Relaxed structures from a DFT study of S substituting for Co at the coincidence interface of CoAl(110) with Si-terminated 3C-SiC(111)

They can include metastable forms and reference structures, such as a clean host or a free molecule. Learned potentials proposed many of the starting structures, and made any amorphous part.

A periodic cell (Al64Co63S), relaxed in r2SCAN:
128
Lattice="11.2928 0 0 0 11.2928 0 0 0 11.2928" pbc="T T T"
Al 1.434 1.436 1.435
Al 4.235 1.406 1.409
Al 7.051 1.406 1.408
Al 9.849 1.441 1.441
Al 1.407 4.236 1.409
Al 4.23 4.229 1.409
Al 7.054 4.229 1.409
Al 9.878 4.237 1.409
Al 9.877 7.05 1.409
Al 1.407 7.051 1.409
Al 4.231 7.052 1.409
Al 7.053 7.051 1.409
Al 4.238 9.875 1.41
Al 7.049 9.875 1.409
Al 1.45 9.841 1.451
Al 9.832 9.835 1.458
Co 2.83 2.829 2.832
Co 5.642 2.819 2.822
Co 8.454 2.83 2.833
Co 11.29 2.815 2.818
Co 2.821 5.641 2.822
Co 5.642 5.64 2.819
Co 8.464 5.641 2.822
Co 11.289 5.642 2.824
Co 8.449 8.448 2.837
Co 2.834 8.45 2.836
Co 5.643 8.461 2.823
Co 11.289 8.466 2.821
Co 2.817 11.289 2.819
Co 5.643 11.288 2.824
Co 8.467 11.289 2.82
Co 11.288 11.284 2.862
Al 1.407 1.406 4.236
Al 4.231 1.406 4.232
Al 7.054 1.407 4.232
Al 9.878 1.406 4.237
Al 1.407 4.229 4.232
Al 4.233 4.231 4.235
Al 7.051 4.232 4.235
Al 9.878 4.229 4.232
Al 4.234 7.048 4.236
Al 7.049 7.047 4.237
Al 1.408 7.052 4.233
Al 9.877 7.051 4.233
Al 1.408 9.875 4.239
Al 4.231 9.876 4.232
Al 7.053 9.876 4.233
Al 9.877 9.875 4.24
Co 2.821 2.819 5.644
Co 5.642 2.816 5.644
Co 8.464 2.82 5.644
Co 11.289 2.82 5.644
Co 2.817 5.639 5.644
Co 5.641 5.639 5.643
Co 8.467 5.64 5.643
Co 11.289 5.64 5.644
Co 2.822 8.461 5.644
Co 5.642 8.465 5.643
Co 8.462 8.461 5.644
Co 11.289 8.46 5.644
Co 2.822 11.288 5.645
Co 5.642 11.288 5.644
Co 8.462 11.288 5.644
Co 11.289 11.287 5.646
Al 7.048 7.046 7.05
Al 1.408 9.875 7.05
Al 9.876 9.875 7.049
Al 1.407 1.406 7.052
Al 4.231 1.406 7.055
Al 7.053 1.407 7.055
Al 9.877 1.406 7.051
Al 1.407 4.229 7.056
Al 4.233 4.232 7.052
Al 7.05 4.232 7.052
Al 9.878 4.229 7.055
Al 4.235 7.047 7.051
Al 1.408 7.051 7.054
Al 9.877 7.051 7.054
Al 4.231 9.876 7.055
Al 7.053 9.876 7.054
Co 8.447 8.447 8.449
Co 11.287 11.284 8.434
Co 2.831 2.83 8.455
Co 5.642 2.819 8.466
Co 8.452 2.831 8.454
Co 11.289 2.816 8.47
Co 2.821 5.641 8.465
Co 5.641 5.64 8.469
Co 8.463 5.641 8.464
Co 11.289 5.642 8.463
Co 2.835 8.449 8.451
Co 5.642 8.461 8.464
Co 11.289 8.465 8.466
Co 2.818 11.289 8.469
Co 5.642 11.288 8.463
Co 8.466 11.289 8.467
Al 9.845 1.447 9.845
Al 1.455 9.836 9.835
Al 9.827 9.829 9.828
Al 1.438 1.44 9.851
Al 4.236 1.406 9.879
Al 7.051 1.406 9.879
Al 1.407 4.237 9.879
Al 4.23 4.229 9.879
Al 7.054 4.229 9.879
Al 9.877 4.237 9.878
Al 9.877 7.048 9.878
Al 1.407 7.05 9.879
Al 4.231 7.052 9.879
Al 7.052 7.051 9.878
Al 4.239 9.875 9.878
Al 7.048 9.875 9.877
Co 2.816 2.816 11.291
Co 5.643 2.82 11.291
Co 8.468 2.816 11.291
Co 11.289 2.867 11.29
Co 2.822 5.642 11.29
Co 5.642 5.64 11.29
Co 8.462 5.642 11.29
Co 11.289 5.648 11.29
Co 11.286 8.442 11.289
Co 2.82 8.466 11.291
Co 5.643 8.46 11.29
Co 8.465 8.464 11.29
S 11.268 11.232 11.274
Co 2.862 11.284 11.29
Co 5.645 11.287 11.29
Co 8.433 11.284 11.289

A periodic cell (Al64Co63S), relaxed in r2SCAN:
128
Lattice="11.2928 0 0 0 11.2928 0 0 0 11.2928" pbc="T T T"
Al 4.24 1.411 1.409
Al 7.051 1.411 1.409
Al 1.412 4.237 1.409
Al 4.236 4.236 1.409
Al 7.058 4.235 1.409
Al 9.882 4.236 1.408
Al 1.412 7.05 1.409
Al 4.235 7.058 1.408
Al 7.059 7.058 1.408
Al 9.882 7.05 1.408
Al 1.44 9.845 1.44
Al 9.855 9.85 1.435
Al 4.238 9.881 1.408
Al 7.054 9.881 1.408
Al 9.838 1.447 1.451
Al 1.457 1.452 1.457
Co 0 2.821 2.82
Co 2.84 2.838 2.837
Co 5.647 2.825 2.823
Co 8.455 2.837 2.835
Co 0 5.644 2.823
Co 2.826 5.646 2.822
Co 5.647 5.647 2.818
Co 8.468 5.646 2.821
Co 0 8.471 2.817
Co 2.836 8.456 2.833
Co 5.647 8.467 2.821
Co 8.459 8.457 2.831
Co 2.822 11.291 2.819
Co 5.647 11.291 2.823
Co 8.472 11.291 2.818
Co 0.002 0.002 2.861
Al 1.413 1.411 4.239
Al 4.236 1.41 4.233
Al 7.058 1.41 4.232
Al 9.881 1.411 4.238
Al 1.412 4.235 4.233
Al 4.24 4.24 4.236
Al 7.055 4.239 4.236
Al 9.881 4.235 4.232
Al 1.411 7.058 4.231
Al 4.238 7.055 4.235
Al 7.056 7.055 4.234
Al 9.882 7.058 4.231
Al 1.411 9.88 4.237
Al 4.235 9.88 4.232
Al 7.059 9.88 4.231
Al 9.882 9.881 4.236
Co 0 -0.001 5.645
Co 0 2.827 5.643
Co 2.827 2.825 5.643
Co 5.647 2.821 5.643
Co 8.467 2.825 5.643
Co 0 5.647 5.643
Co 2.822 5.647 5.643
Co 5.647 5.648 5.643
Co 8.472 5.647 5.643
Co 0 8.466 5.644
Co 2.825 8.467 5.644
Co 5.647 8.471 5.643
Co 8.468 8.467 5.643
Co 2.827 11.291 5.644
Co 5.647 11.291 5.643
Co 8.467 11.292 5.643
Al 1.412 1.411 7.048
Al 9.881 1.411 7.049
Al 4.24 4.24 7.05
Al 4.236 1.41 7.054
Al 7.058 1.41 7.054
Al 1.412 4.236 7.054
Al 7.054 4.239 7.05
Al 9.881 4.235 7.054
Al 1.411 7.057 7.055
Al 4.238 7.055 7.051
Al 7.055 7.055 7.052
Al 9.882 7.057 7.055
Al 1.411 9.88 7.051
Al 4.235 9.88 7.055
Al 7.058 9.88 7.055
Al 9.882 9.881 7.052
Co 0.001 0.003 8.432
Co 2.841 2.839 8.449
Co 0 2.821 8.466
Co 5.646 2.825 8.464
Co 8.453 2.838 8.45
Co 0 5.644 8.463
Co 2.826 5.646 8.464
Co 5.647 5.647 8.468
Co 8.467 5.646 8.464
Co -0.001 8.47 8.47
Co 2.836 8.456 8.454
Co 5.646 8.467 8.465
Co 8.457 8.456 8.455
Co 2.822 11.291 8.467
Co 5.646 11.292 8.463
Co 8.471 11.291 8.468
Al 1.461 1.456 9.828
Al 9.834 1.451 9.834
Al 1.443 9.842 9.846
Al 4.241 1.411 9.877
Al 7.05 1.411 9.877
Al 1.412 4.237 9.878
Al 4.236 4.236 9.878
Al 7.058 4.235 9.878
Al 9.881 4.236 9.878
Al 1.412 7.049 9.878
Al 9.882 7.049 9.878
Al 4.235 7.058 9.879
Al 7.059 7.058 9.879
Al 9.851 9.846 9.85
Al 4.239 9.881 9.879
Al 7.053 9.88 9.878
Co 2.857 0.002 11.289
Co 5.644 -0.001 11.29
Co 8.428 0.002 11.289
S 0.017 0.056 11.277
Co 0.002 2.844 11.289
Co 2.824 2.822 11.29
Co 5.646 2.827 11.29
Co 8.469 2.82 11.29
Co 0 5.638 11.29
Co 2.827 5.645 11.29
Co 5.647 5.647 11.29
Co 8.467 5.644 11.29
Co 0 8.419 11.289
Co 2.821 8.471 11.29
Co 5.646 8.466 11.29
Co 8.473 8.471 11.29

A periodic cell (Al64Co63S), relaxed in r2SCAN:
128
Lattice="11.2928 0 0 0 11.2928 0 0 0 11.2928" pbc="T T T"
Co 2.871 0.009 -0.001
Co 5.654 0.006 0.001
Co 2.826 2.828 0.001
Co 5.649 2.834 0.001
Co 8.471 2.829 0.001
Co 0.003 5.644 0.001
Co 2.829 5.652 0.001
Co 5.648 5.654 0.001
Co 8.468 5.651 0.001
Co 0 8.425 -0.001
Co 2.823 8.479 0.001
Co 5.65 8.474 0.001
Co 8.475 8.477 0.001
Al 4.245 1.418 1.413
Al 7.056 1.418 1.413
Al 1.413 4.242 1.412
Al 4.238 4.242 1.413
Al 7.059 4.243 1.413
Al 9.884 4.243 1.412
Al 1.413 7.058 1.412
Al 4.236 7.066 1.412
Al 7.061 7.065 1.412
Al 9.884 7.056 1.412
Al 1.437 9.862 1.435
Al 4.242 9.888 1.411
Al 7.059 9.888 1.411
Al 9.858 9.853 1.444
Al 1.455 1.449 1.453
Al 9.84 1.459 1.463
Co 2.824 0.005 2.822
Co 5.65 0.006 2.826
Co 8.474 0.005 2.823
Co 0.004 2.828 2.824
Co 2.84 2.843 2.838
Co 5.649 2.832 2.826
Co 8.456 2.845 2.841
Co 0.003 5.652 2.826
Co 2.827 5.653 2.825
Co 5.648 5.654 2.822
Co 8.47 5.653 2.826
Co 0.003 8.479 2.821
Co 2.836 8.466 2.834
Co 5.649 8.475 2.825
Co 8.461 8.464 2.836
Co 0.001 0.009 2.868
Al 1.415 1.418 4.243
Al 4.237 1.417 4.235
Al 7.059 1.418 4.236
Al 9.883 1.419 4.244
Al 1.414 4.242 4.236
Al 4.241 4.246 4.239
Al 7.056 4.247 4.239
Al 9.884 4.242 4.236
Al 1.414 7.065 4.234
Al 4.239 7.063 4.237
Al 7.057 7.062 4.238
Al 9.885 7.065 4.235
Al 1.413 9.888 4.24
Al 4.237 9.887 4.235
Al 7.06 9.887 4.235
Al 9.884 9.888 4.242
Co 2.828 0.006 5.648
Co 5.648 0.006 5.646
Co 8.468 0.006 5.647
Co 0.003 2.834 5.647
Co 2.828 2.832 5.647
Co 5.648 2.829 5.646
Co 8.469 2.833 5.647
Co 0.003 5.654 5.646
Co 2.824 5.654 5.646
Co 5.647 5.655 5.646
Co 8.473 5.654 5.646
Co 0.003 8.474 5.648
Co 2.827 8.475 5.647
Co 5.648 8.478 5.646
Co 8.47 8.474 5.647
Co 0.003 0.006 5.651
Al 1.414 1.418 7.054
Al 4.238 1.417 7.058
Al 7.059 1.418 7.057
Al 9.882 1.419 7.052
Al 1.415 4.243 7.057
Al 4.241 4.247 7.054
Al 7.054 4.248 7.052
Al 9.884 4.243 7.057
Al 1.414 7.065 7.059
Al 4.239 7.062 7.056
Al 7.056 7.061 7.054
Al 9.884 7.064 7.058
Al 1.413 9.888 7.057
Al 4.237 9.887 7.058
Al 7.059 9.887 7.058
Al 9.884 9.888 7.055
Co -0.001 0.011 8.44
Co 2.825 0.005 8.473
Co 5.649 0.006 8.466
Co 8.472 0.005 8.47
Co 0.003 2.829 8.469
Co 2.842 2.845 8.454
Co 5.648 2.833 8.467
Co 8.453 2.848 8.451
Co 0.003 5.651 8.466
Co 2.828 5.653 8.469
Co 5.648 5.654 8.472
Co 8.469 5.653 8.467
Co 0.003 8.477 8.473
Co 2.837 8.464 8.459
Co 5.649 8.474 8.469
Co 8.458 8.461 8.456
Al 1.464 1.458 9.838
Al 9.83 1.47 9.827
Al 9.849 9.844 9.846
Al 4.246 1.419 9.881
Al 7.054 1.419 9.88
Al 1.414 4.244 9.882
Al 4.238 4.242 9.882
Al 7.059 4.243 9.882
Al 9.883 4.245 9.881
Al 1.414 7.057 9.882
Al 4.236 7.065 9.883
Al 7.06 7.064 9.882
Al 9.883 7.055 9.881
Al 1.445 9.854 9.857
Al 4.243 9.888 9.882
Al 7.058 9.888 9.882
Co 8.443 0.011 11.291
S 11.261 0.069 11.263
Co 0.001 2.85 11.291

A periodic cell (Al56C44Co55SSi44), relaxed in r2SCAN with the first 38 atoms held:
200
Lattice="0 7.9847 0 -11.2921 0 0 0.1708 -0.1294 24.3483" pbc="T T T"
Si 0.105 0.045 20.865
Si -2.944 0.818 20.909
Si -6.07 1.523 20.889
Si -9.134 2.209 20.886
Si -0.865 2.932 20.891
Si -3.974 3.649 20.881
Si -7.078 4.422 20.903
Si -10.122 5.13 20.873
Si -1.914 5.816 20.918
Si -8.123 7.303 20.899
Si -5.025 6.6 21.01
C -8.781 3.946 21.422
C -7.77 1.037 21.523
C -10.834 1.752 21.477
C -2.584 2.525 21.512
C -5.688 3.203 21.549
C -0.515 4.695 21.541
C -9.86 6.859 21.543
C -1.639 7.537 21.529
C -4.68 0.401 21.557
C -6.773 6.158 21.57
C -3.655 5.357 21.682
Al -9.372 -0.124 23.339
Co -5.13 1.89 23.32
Co -10.761 5.861 23.276
Co -2.365 6.054 23.301
Al -6.524 7.85 23.35
Al -3.747 -0.022 23.426
Al -0.927 0.012 23.413
Co -7.895 1.794 23.425
Al -9.284 3.845 23.379
Al -6.412 3.842 23.447
Al -0.85 3.897 23.417
Al -3.637 3.96 23.441
Co -7.697 5.817 23.408
Co -10.766 1.88 23.47
Co -2.351 2.011 23.466
Co -5.023 5.9 23.478
Al -9.492 6.014 0.947
Co -10.915 0.025 1.024
Co -8.1 0.015 1.029
Co -5.288 0.061 1.035
Co -2.458 0.08 1.042
Al -9.501 2.021 1.012
Al -6.674 2.02 1.018
Al -3.875 2.057 1.033
Al -1.045 2.061 1.032
Co -10.911 4.049 1.019
Co -8.077 4 1.019
Al -6.659 6.021 1.042
Al -3.845 6.062 1.042
Al -1.038 6.059 0.966
Co -5.242 4.018 1.058
Co -2.439 4.088 1.06
Al -9.506 0.046 2.997
Al -6.689 0.052 3.011
Al -3.862 0.064 3.019
Al -1.031 0.057 3.005
Co -8.096 2.045 3.015
Co -5.271 2.049 3.025
Co -10.915 2.054 3.013
Co -2.445 2.059 3.026
Al -9.502 4.045 2.997
Al -6.681 4.038 3.013
Al -3.851 4.054 3.027
Al -1.028 4.061 3.01
Co -10.91 6.042 2.989
Co -8.096 6.031 3.001
Co -5.268 6.045 3.023
Co -2.44 6.06 3.012
Co -10.918 0.067 4.99
Co -8.096 0.068 4.988
Co -5.272 0.065 5
Co -2.447 0.068 5.001
Al -9.505 2.062 5.001
Al -6.683 2.062 5.008
Al -3.863 2.063 5.015
Al -1.039 2.063 5.003
Co -10.917 4.059 4.994
Co -8.095 4.053 4.992
Co -5.271 4.059 5.002
Co -2.446 4.059 5.003
Al -9.508 6.053 4.986
Al -6.685 6.052 4.992
Al -3.855 6.056 5.002
Al -1.033 6.056 4.992
Co -8.093 6.068 6.949
Al -9.509 0.074 6.971
Al -6.679 0.078 6.975
Al -3.86 0.078 6.989
Al -1.042 0.076 6.984
Co -10.927 2.073 6.982
Co -8.091 2.079 6.995
Co -5.279 2.075 7.009
Co -2.454 2.067 7.004
Al -9.509 4.078 6.977
Al -6.683 4.071 6.984
Al -3.864 4.06 6.994
Al -1.04 4.065 6.985
Co -10.927 6.068 6.978
Co -5.267 6.061 6.98
Co -2.447 6.059 6.98
Co -8.08 0.073 8.9
Co -5.268 0.098 8.941
Co -8.093 4.136 8.926
Co -10.933 0.098 8.958
Co -2.452 0.065 8.96
Al -9.516 2.092 8.962
Al -3.856 2.069 9.049
Al -1.076 2.072 9.014
Co -10.928 4.08 8.957
Co -5.278 4.064 8.969
Co -2.45 4.06 8.953
Al -9.503 6.091 8.964
Al -6.681 6.087 8.993
Al -3.856 6.069 8.983
Al -1.021 6.073 8.999
Al -6.721 2.089 9.079
Al -9.518 0.014 10.836
Al -6.622 0.103 10.939
Al -6.676 4.092 10.94
Al -3.866 4.129 10.935
Al -9.52 4.206 10.86
Co -2.389 6.036 10.945
Co -5.23 6.097 10.946
Al -3.868 0.022 10.974
Al -1.081 0.032 10.99
Al -1.071 4.13 10.966
Co -11.208 2.114 11.054
Co -5.231 2.081 11.07
Co -10.88 6.104 11.081
Co -8.065 6.174 11.054
Co -2.495 2.009 11.165
S -9.044 2.085 11.585
Si -1.961 5.711 13.208
Si -4.997 6.374 13.231
Si -5.955 1.366 13.283
Si -0.834 2.725 13.287
Si -10.172 5.026 13.312
Si -8.039 7.068 13.319
Si -2.892 0.637 13.353
Si -3.97 3.442 13.394
Si -7.042 4.265 13.412
Si -11.114 7.799 13.382
Si -9.066 2.041 13.676
C -4.625 0.128 13.943
C -0.576 4.493 13.923
C -7.676 0.832 13.999
C -2.562 2.324 14.015
C -5.685 3.057 14.044
C -8.776 3.813 14.03
C -3.633 5.204 13.957
C -6.678 5.963 14.043
C -9.75 6.679 14.041
C -1.564 7.402 13.973
C -10.801 1.548 14.055
Si -0.562 4.522 15.831
Si -4.633 0.162 15.852
Si -7.69 0.87 15.902
Si -10.822 1.609 15.927
Si -2.586 2.351 15.894
Si -5.674 3.079 15.911
Si -8.762 3.829 15.912
Si -3.625 5.244 15.852
Si -6.683 5.981 15.903
Si -9.772 6.701 15.908
Si -1.573 7.427 15.87
C -9.433 0.437 16.516
C -1.244 1.16 16.521
C -4.307 1.886 16.502
C -7.396 2.618 16.505
C -10.485 3.352 16.492
C -2.263 4.074 16.495
C -5.328 4.801 16.529
C -8.405 5.532 16.535
C -0.215 6.24 16.484
C -3.287 6.965 16.5
C -6.337 7.693 16.536
Si -9.451 0.473 18.39
Si -1.246 1.201 18.395
Si -4.315 1.915 18.389
Si -7.4 2.647 18.389
Si -10.478 3.381 18.378
Si -2.259 4.099 18.377
Si -5.332 4.833 18.409
Si -8.418 5.553 18.403
Si -0.224 6.268 18.373
Si -3.293 6.998 18.405
Si -6.357 7.726 18.422
C 0.108 0.007 18.989
C -2.956 0.739 19.019
C -6.034 1.47 19.011
C -9.115 2.192 18.991
C -0.897 2.933 19
C -3.974 3.647 19.01
C -7.043 4.37 19.02
C -10.144 5.108 18.993
C -1.94 5.808 19.025
C -8.094 7.277 19.024
C -4.999 6.546 19.088

A periodic cell (Al56C44Co55SSi44), relaxed in r2SCAN with the first 38 atoms held:
200
Lattice="0 7.9847 0 -11.2921 0 0 0.1708 -0.1294 24.3483" pbc="T T T"
Si 0.105 0.045 20.865
Si -2.944 0.818 20.909
Si -6.07 1.523 20.889
Si -9.134 2.209 20.886
Si -0.865 2.932 20.891
Si -3.974 3.649 20.881
Si -7.078 4.422 20.903
Si -10.122 5.13 20.873
Si -1.914 5.816 20.918
Si -8.123 7.303 20.899
Si -5.025 6.6 21.01
C -8.781 3.946 21.422
C -7.77 1.037 21.523
C -10.834 1.752 21.477
C -2.584 2.525 21.512
C -5.688 3.203 21.549
C -0.515 4.695 21.541
C -9.86 6.859 21.543
C -1.639 7.537 21.529
C -4.68 0.401 21.557
C -6.773 6.158 21.57
C -3.655 5.357 21.682
Al -9.372 -0.124 23.339
Co -5.13 1.89 23.32
Co -10.761 5.861 23.276
Co -2.365 6.054 23.301
Al -6.524 7.85 23.35
Al -3.747 -0.022 23.426
Al -0.927 0.012 23.413
Co -7.895 1.794 23.425
Al -9.284 3.845 23.379
Al -6.412 3.842 23.447
Al -0.85 3.897 23.417
Al -3.637 3.96 23.441
Co -7.697 5.817 23.408
Co -10.766 1.88 23.47
Co -2.351 2.011 23.466
Co -5.023 5.9 23.478
Al -9.489 5.991 0.949
Co -10.911 0.001 1.024
Co -5.285 0.035 1.036
Co -2.454 0.055 1.042
Al -9.497 1.996 1.012
Al -6.672 1.995 1.017
Al -3.871 2.032 1.036
Al -1.041 2.037 1.034
Co -10.907 4.025 1.022
Co -8.075 3.976 1.021
Al -6.656 5.994 1.044
Al -3.841 6.036 1.043
Al -1.036 6.036 0.968
Co -8.096 7.973 1.031
Co -5.239 3.991 1.058
Co -2.434 4.061 1.062
Al -9.5 -0.001 2.999
Al -6.683 0.004 3.013
Al -3.854 0.017 3.02
Al -1.023 0.011 3.007
Co -10.909 2.007 3.017
Co -8.092 1.998 3.017
Co -5.264 2.001 3.025
Co -2.435 2.011 3.029
Al -9.497 4 3.002
Al -6.676 3.991 3.016
Al -3.843 4.006 3.029
Al -1.02 4.014 3.014
Co -10.903 5.997 2.993
Co -8.091 5.984 3.006
Co -5.262 5.997 3.022
Co -2.431 6.014 3.013
Co -10.908 0 4.997
Co -8.092 -0.003 4.995
Co -5.262 0 4.996
Co -2.431 -0.001 5.001
Al -9.502 1.995 5.004
Al -6.673 1.994 5.008
Al -3.846 1.995 5.016
Al -1.029 1.996 5.015
Co -10.908 3.99 5.004
Co -8.091 3.989 5.001
Co -5.26 3.985 4.999
Co -2.431 3.992 5.006
Al -9.501 5.985 4.995
Al -6.679 5.983 4.995
Al -3.842 5.988 4.998
Al -1.018 5.989 4.998
Co -5.253 5.97 6.947
Al -9.505 -0.01 6.983
Al -6.671 -0.016 6.971
Al -3.836 -0.012 6.976
Al -1.024 -0.007 6.994
Co -10.915 1.986 7.004
Co -8.093 1.991 6.981
Co -5.254 1.986 7.005
Co -2.438 1.982 7.02
Al -9.5 3.984 6.997
Al -6.673 3.985 6.983
Al -3.841 3.977 6.991
Al -1.027 3.975 7.003
Co -10.906 5.977 6.992
Co -8.096 5.977 6.985
Co -2.424 5.972 6.981
Co -8.089 -0.008 8.93
Co -5.25 4.012 8.933
Co -5.232 7.933 8.888
Co -10.91 -0.021 8.977
Co -2.43 -0.018 8.957
Al -9.535 1.98 8.991
Al -6.673 1.979 8.97
Co -2.435 3.944 8.98
Co -10.912 3.978 8.978
Co -8.088 3.982 8.977
Al -9.487 5.977 9.026
Al -6.668 5.967 8.958
Al -3.825 5.963 8.978
Al -1.002 5.969 9.001
Al -3.873 1.972 9.096
Al -1.037 1.969 9.068
Al -6.676 7.82 10.822
Al -6.671 4.061 10.897
Co -2.349 5.944 10.934
Al -3.798 7.908 10.939
Al -9.488 -0.023 10.951
Co -8.316 1.989 10.992
Al -9.509 3.988 10.967
Al -3.835 3.999 10.965
Al -1.026 4.017 10.983
Co -5.205 5.995 10.975
Al -1.035 7.914 10.987
Co -10.963 1.984 11.09
Co -10.832 5.974 11.063
Co -8.079 6.016 11.093
Co -2.378 1.926 11.202
S -6.178 1.856 11.572
Si -9.049 2.092 13.221
Si -1.964 5.757 13.205
Si -2.895 0.715 13.329
Si -0.881 2.769 13.313
Si -10.182 5.073 13.28
Si -4.991 6.42 13.262
Si -8.043 7.101 13.337
Si -3.933 3.545 13.427
Si -7.06 4.353 13.407
Si -11.122 7.867 13.378
Si -6.02 1.4 13.641
C -10.776 1.625 13.942
C -8.789 3.833 13.935
C -0.584 4.539 13.917
C -4.629 0.185 13.966
C -7.74 0.871 14.018
C -3.625 5.286 14.008
C -9.769 6.728 14.026
C -1.574 7.456 13.96
C -2.578 2.379 14.064
C -5.673 3.144 14.082
C -6.672 6.02 14.064
Si -8.775 3.843 15.841
Si -0.567 4.557 15.824
Si -4.633 0.199 15.892
Si -7.748 0.919 15.903
Si -10.803 1.66 15.853
Si -2.587 2.388 15.917
Si -5.674 3.149 15.945
Si -3.62 5.297 15.881
Si -6.69 6.026 15.918
Si -9.784 6.735 15.895
Si -1.573 7.469 15.86
C -9.461 0.472 16.51
C -1.224 1.2 16.499
C -4.313 1.929 16.519
C -7.407 2.66 16.493
C -10.485 3.385 16.465
C -2.264 4.112 16.509
C -8.418 5.552 16.505
C -0.223 6.272 16.478
C -3.282 7.012 16.521
C -6.357 7.741 16.538
C -5.328 4.858 16.557
Si -9.466 0.495 18.384
Si -1.235 1.223 18.381
Si -4.319 1.94 18.401
Si -7.409 2.673 18.381
Si -10.477 3.399 18.36
Si -2.257 4.12 18.383
Si -5.335 4.864 18.425
Si -8.427 5.568 18.385
Si -0.227 6.286 18.369
Si -3.291 7.025 18.417
Si -6.368 7.753 18.424
C 0.103 0.022 18.99
C -2.951 0.765 19.018
C -6.041 1.493 19.012
C -9.12 2.21 18.986
C -0.893 2.95 18.996
C -3.976 3.67 19.017
C -7.049 4.392 19.019
C -10.148 5.122 18.986
C -1.941 5.827 19.029
C -8.104 7.293 19.016
C -5.001 6.574 19.094
